Relaxed structures: P-3m1 Nd2O3(0001) on P4/nmm NdOCl(001)

6 cells of Nd2O3(0001) on 5 of NdOCl(001), with [11-20] along [100]; the film is strained by +5.0% and +1.0% in the plane and −4.3% along its normal. The learned potential PET-MAD placed the film on the substrate, for up to three pairs of terminations. DFT then relaxed up to 6 Å on each side of the interface, with the rest of the substrate held and the rest of the film rigid, and the same atoms of each slab alone.

The interface (30 Cl, 78 Nd and 102 O atoms), relaxed in r2SCAN+rVV10:
210
Lattice="4.0312 0 0 0 20.1559 0 0 0 57.6" pbc="T T F"
Cl 2.015 0.002 7.107
Cl 2.015 4.033 7.107
Cl 2.015 8.064 7.107
Cl 2.015 12.095 7.107
Cl 2.015 16.127 7.107
Nd 0.002 2.016 8.545
Nd 0.002 6.047 8.545
Nd 0.002 10.078 8.545
Nd 0.002 14.109 8.545
Nd 0.002 18.14 8.545
O 0.005 0.001 9.79
O 2.02 2.016 9.788
O 0.005 4.033 9.79
O 2.02 6.048 9.788
O 0.005 8.064 9.79
O 2.02 10.079 9.788
O 0.005 12.095 9.79
O 2.02 14.11 9.788
O 0.005 16.126 9.79
O 2.02 18.141 9.788
Nd 2.018 0.002 11.027
Nd 2.018 4.033 11.027
Nd 2.018 8.064 11.027
Nd 2.018 12.095 11.027
Nd 2.018 16.126 11.027
Cl 0 2.016 12.419
Cl 0 6.047 12.419
Cl 0 10.078 12.419
Cl 0 14.109 12.419
Cl 0 18.14 12.419
Cl 2.016 0 14.152
Cl 2.016 4.031 14.152
Cl 2.016 8.062 14.152
Cl 2.016 12.094 14.152
Cl 2.016 16.125 14.152
Nd 0 2.016 15.482
Nd 0 6.047 15.482
Nd 0 10.078 15.482
Nd 0 14.109 15.482
Nd 0 18.14 15.482
O 0 0 16.668
O 2.016 2.016 16.668
O 0 4.031 16.668
O 2.016 6.047 16.668
O 0 8.062 16.668
O 2.016 10.078 16.668
O 0 12.094 16.668
O 2.016 14.109 16.668
O 0 16.125 16.668
O 2.016 18.14 16.668
Nd 2.016 0 17.854
Nd 2.016 4.031 17.854
Nd 2.016 8.062 17.854
Nd 2.016 12.094 17.854
Nd 2.016 16.125 17.854
Cl 0 2.016 19.185
Cl 0 6.047 19.185
Cl 0 10.078 19.185
Cl 0 14.109 19.185
Cl 0 18.14 19.185
Cl 2.016 0 20.917
Cl 2.016 4.031 20.917
Cl 2.016 8.062 20.917
Cl 2.016 12.094 20.917
Cl 2.016 16.125 20.917
Nd 4.022 2.03 22.244
Nd 0.005 10.074 22.249
Nd 4.017 14.092 22.242
Nd 0.022 18.134 22.237
Nd 4.025 6.064 22.251
O 0.006 -0.001 23.432
O 2 2.025 23.421
O 4.024 4.043 23.432
O 2.007 6.054 23.432
O 4.027 8.07 23.432
O 2.027 10.073 23.43
O 4.026 12.088 23.43
O 1.99 14.098 23.423
O 0.008 16.116 23.425
O 2.051 18.141 23.419
Nd 2.016 0.007 24.594
Nd 2.02 4.046 24.615
Nd 1.999 8.067 24.637
Nd 2.016 12.08 24.626
Nd 2.026 16.112 24.6
Cl 3.896 2.057 25.977
Cl 4.008 6.124 25.967
Cl 0.114 10.085 25.958
Cl 3.804 14.052 25.983
Cl 0.279 18.079 26.009
O 1.166 8.106 28.347
O 2.851 11.55 28.387
O 2.883 4.689 28.476
O 1.113 14.931 28.545
O 1.054 1.362 28.696
O 2.913 18.245 28.674
Nd 0.821 10.431 28.936
Nd 3.199 7.03 28.954
Nd 3.134 13.818 29.021
Nd 0.863 3.67 29.117
Nd 0.899 17.176 29.14
Nd 3.064 0.335 29.24
O 3.249 9.164 30.416
O 0.797 5.826 30.481
O 0.788 12.515 30.462
O 3.09 2.506 30.595
O 3.136 15.886 30.56
O 0.909 19.252 30.625
Nd 3.014 4.659 31.944
Nd 0.952 8.004 31.919
Nd 3.043 11.357 31.915
Nd 0.963 14.716 31.93
Nd 0.98 1.308 31.961
Nd 3.014 18.076 31.953
O 2.995 0.222 32.516
O 0.992 3.598 32.529
O 2.978 6.949 32.516
O 1.018 10.279 32.51
O 2.981 13.621 32.516
O 1.002 16.986 32.53
O 0.986 1.271 34.293
O 3.001 4.631 34.293
O 0.986 7.99 34.293
O 3.001 11.349 34.293
O 0.986 14.709 34.293
O 3.001 18.068 34.293
Nd 3.004 0.197 34.871
Nd 0.988 3.556 34.871
Nd 3.004 6.915 34.871
Nd 0.988 10.274 34.871
Nd 3.004 13.634 34.871
Nd 0.988 16.993 34.871
O 3 2.401 36.276
O 0.985 5.761 36.276
O 3 9.12 36.276
O 0.985 12.479 36.276
O 3 15.839 36.276
O 0.985 19.198 36.276
Nd 0.989 1.251 37.676
Nd 3.005 4.61 37.676
Nd 0.989 7.969 37.676
Nd 3.005 11.329 37.676
Nd 0.989 14.688 37.676
Nd 3.005 18.047 37.676
O 3.005 0.175 38.257
O 0.989 3.535 38.257
O 3.005 6.894 38.257
O 0.989 10.253 38.257
O 3.005 13.613 38.257
O 0.989 16.972 38.257
O 0.986 1.271 40.021
O 3.001 4.631 40.021
O 0.986 7.99 40.021
O 3.001 11.349 40.021
O 0.986 14.709 40.021
O 3.001 18.068 40.021
Nd 3.004 0.197 40.599
Nd 0.988 3.556 40.599
Nd 3.004 6.915 40.599
Nd 0.988 10.274 40.599
Nd 3.004 13.634 40.599
Nd 0.988 16.993 40.599
O 3 2.401 42.004
O 0.985 5.761 42.004
O 3 9.12 42.004
O 0.985 12.479 42.004
O 3 15.839 42.004
O 0.985 19.198 42.004
Nd 0.989 1.251 43.404
Nd 3.005 4.61 43.404
Nd 0.989 7.969 43.404
Nd 3.005 11.329 43.404
Nd 0.989 14.688 43.404
Nd 3.005 18.047 43.404
O 3.005 0.175 43.986
O 0.989 3.535 43.986
O 3.005 6.894 43.986
O 0.989 10.253 43.986
O 3.005 13.613 43.986
O 0.989 16.972 43.986
O 0.988 1.244 45.811
O 3.003 4.604 45.811
O 0.988 7.963 45.811
O 3.003 11.322 45.811
O 0.988 14.682 45.811
O 3.003 18.041 45.811
Nd 3.002 0.168 46.452
Nd 0.987 3.527 46.452
Nd 3.002 6.886 46.452
Nd 0.987 10.245 46.452
Nd 3.002 13.605 46.452
Nd 0.987 16.964 46.452
O 3.008 2.35 47.928
O 0.992 5.709 47.928
O 3.008 9.069 47.928
O 0.992 12.428 47.928
O 3.008 15.787 47.928
O 0.992 19.147 47.928
Nd 0.99 1.134 49.455
Nd 3.006 4.494 49.455
Nd 0.99 7.853 49.455
Nd 3.006 11.212 49.455
Nd 0.99 14.572 49.455
Nd 3.006 17.931 49.455
O 3.008 0.053 50.059
O 0.992 3.412 50.059
O 3.008 6.771 50.059
O 0.992 10.13 50.059
O 3.008 13.49 50.059
O 0.992 16.849 50.059

The strained slab of P-3m1 Nd2O3(0001) alone (48 Nd and 72 O atoms), relaxed in r2SCAN+rVV10:
120
Lattice="4.0312 0 0 0 20.1559 0 0 0 35.84" pbc="T T F"
O 0.989 1.432 7.292
O 3.013 4.791 7.293
O 0.99 8.151 7.291
O 3 11.509 7.294
O 0.986 14.869 7.29
O 3.003 18.228 7.293
Nd 3.005 0.364 7.853
Nd 1.001 3.723 7.853
Nd 3.002 7.083 7.853
Nd 0.981 10.441 7.854
Nd 3.002 13.802 7.853
Nd 0.988 17.16 7.853
O 2.995 2.481 9.309
O 1.004 5.842 9.309
O 3.012 9.199 9.308
O 0.985 12.562 9.309
O 3.002 15.918 9.308
O 0.986 19.279 9.309
Nd 0.989 1.305 10.716
Nd 3.002 4.665 10.716
Nd 0.99 8.024 10.716
Nd 3.005 11.384 10.716
Nd 0.988 14.742 10.716
Nd 3.004 18.102 10.716
O 3.003 0.226 11.304
O 0.988 3.586 11.303
O 3.008 6.945 11.304
O 0.99 10.305 11.303
O 3.003 13.664 11.304
O 0.988 17.023 11.303
O 0.988 1.285 13.077
O 3.003 4.644 13.077
O 0.988 8.004 13.077
O 3.003 11.363 13.077
O 0.988 14.722 13.077
O 3.003 18.082 13.077
Nd 3.006 0.21 13.654
Nd 0.99 3.57 13.654
Nd 3.006 6.929 13.654
Nd 0.99 10.288 13.654
Nd 3.006 13.648 13.654
Nd 0.99 17.007 13.654
O 3.002 2.415 15.06
O 0.987 5.775 15.06
O 3.002 9.134 15.06
O 0.987 12.493 15.06
O 3.002 15.853 15.06
O 0.987 19.212 15.06
Nd 0.991 1.264 16.459
Nd 3.007 4.624 16.459
Nd 0.991 7.983 16.459
Nd 3.007 11.342 16.459
Nd 0.991 14.702 16.459
Nd 3.007 18.061 16.459
O 3.007 0.189 17.041
O 0.991 3.548 17.041
O 3.007 6.908 17.041
O 0.991 10.267 17.041
O 3.007 13.626 17.041
O 0.991 16.986 17.041
O 0.988 1.285 18.805
O 3.003 4.644 18.805
O 0.988 8.004 18.805
O 3.003 11.363 18.805
O 0.988 14.722 18.805
O 3.003 18.082 18.805
Nd 3.006 0.21 19.383
Nd 0.99 3.57 19.383
Nd 3.006 6.929 19.383
Nd 0.99 10.288 19.383
Nd 3.006 13.648 19.383
Nd 0.99 17.007 19.383
O 3.002 2.415 20.788
O 0.987 5.775 20.788
O 3.002 9.134 20.788
O 0.987 12.493 20.788
O 3.002 15.853 20.788
O 0.987 19.212 20.788
Nd 0.991 1.264 22.188
Nd 3.007 4.624 22.188
Nd 0.991 7.983 22.188
Nd 3.007 11.342 22.188
Nd 0.991 14.702 22.188
Nd 3.007 18.061 22.188
O 3.007 0.189 22.77
O 0.991 3.548 22.77
O 3.007 6.908 22.77
O 0.991 10.267 22.77
O 3.007 13.626 22.77
O 0.991 16.986 22.77
O 0.99 1.258 24.595
O 3.005 4.618 24.595
O 0.99 7.977 24.595
O 3.005 11.336 24.595
O 0.99 14.696 24.595
O 3.005 18.055 24.595
Nd 3.004 0.181 25.236
Nd 0.989 3.541 25.236
Nd 3.004 6.9 25.236
Nd 0.989 10.259 25.236
Nd 3.004 13.619 25.236
Nd 0.989 16.978 25.236
O 3.01 2.364 26.712
O 0.994 5.723 26.712
O 3.01 9.083 26.712
O 0.994 12.442 26.712
O 3.01 15.801 26.712
O 0.994 19.16 26.712
Nd 0.992 1.148 28.239
Nd 3.008 4.507 28.239
Nd 0.992 7.867 28.239
Nd 3.008 11.226 28.239
Nd 0.992 14.585 28.239
Nd 3.008 17.945 28.239
O 3.01 0.066 28.843
O 0.994 3.426 28.843
O 3.01 6.785 28.843
O 0.994 10.144 28.843
O 3.01 13.504 28.843
O 0.994 16.863 28.843
